Relaxed structures from a DFT study of gaseous GeH3(tBu); name: (tert-butyl)germane

They can include metastable forms and fragments. An ion may have rearranged or come apart. Learned potentials proposed many of the starting structures.

The neutral form of GeH3(tBu) (4 C, 1 Ge and 12 H atoms, singlet), relaxed in ωB97X-D3(BJ):
17
pbc="F F F"
Ge 1.128 -0.226 -1.423
H 0.43 -1.035 -2.534
H 1.544 1.142 -1.997
H 2.396 -0.982 -0.984
C 0.642 0.824 1.189
C -0.084 0.017 0.106
C -1.332 0.772 -0.368
C -0.476 -1.363 0.65
H 1.55 0.307 1.542
H -0.015 0.978 2.064
H 0.943 1.819 0.821
H -1.076 1.765 -0.772
H -2.034 0.924 0.472
H -1.869 0.216 -1.154
H -1.159 -1.259 1.512
H -0.993 -1.968 -0.113
H 0.406 -1.931 0.99

The cation of GeH3(tBu) (4 C, 1 Ge and 12 H atoms, charge +1, doublet), relaxed in ωB97X-D3(BJ):
17
pbc="F F F"
Ge 1.187 -0.239 -1.493
H 0.291 -1.042 -2.426
H 1.446 1.213 -1.869
H 2.326 -0.99 -0.817
C 0.687 0.833 1.176
C -0.206 0.042 0.259
C -1.326 0.785 -0.416
C -0.459 -1.396 0.622
H 1.581 0.276 1.493
H 0.096 1.035 2.092
H 0.971 1.811 0.762
H -1.017 1.764 -0.81
H -2.089 0.982 0.364
H -1.823 0.196 -1.201
H -1.146 -1.385 1.492
H -0.968 -1.959 -0.174
H 0.449 -1.926 0.945
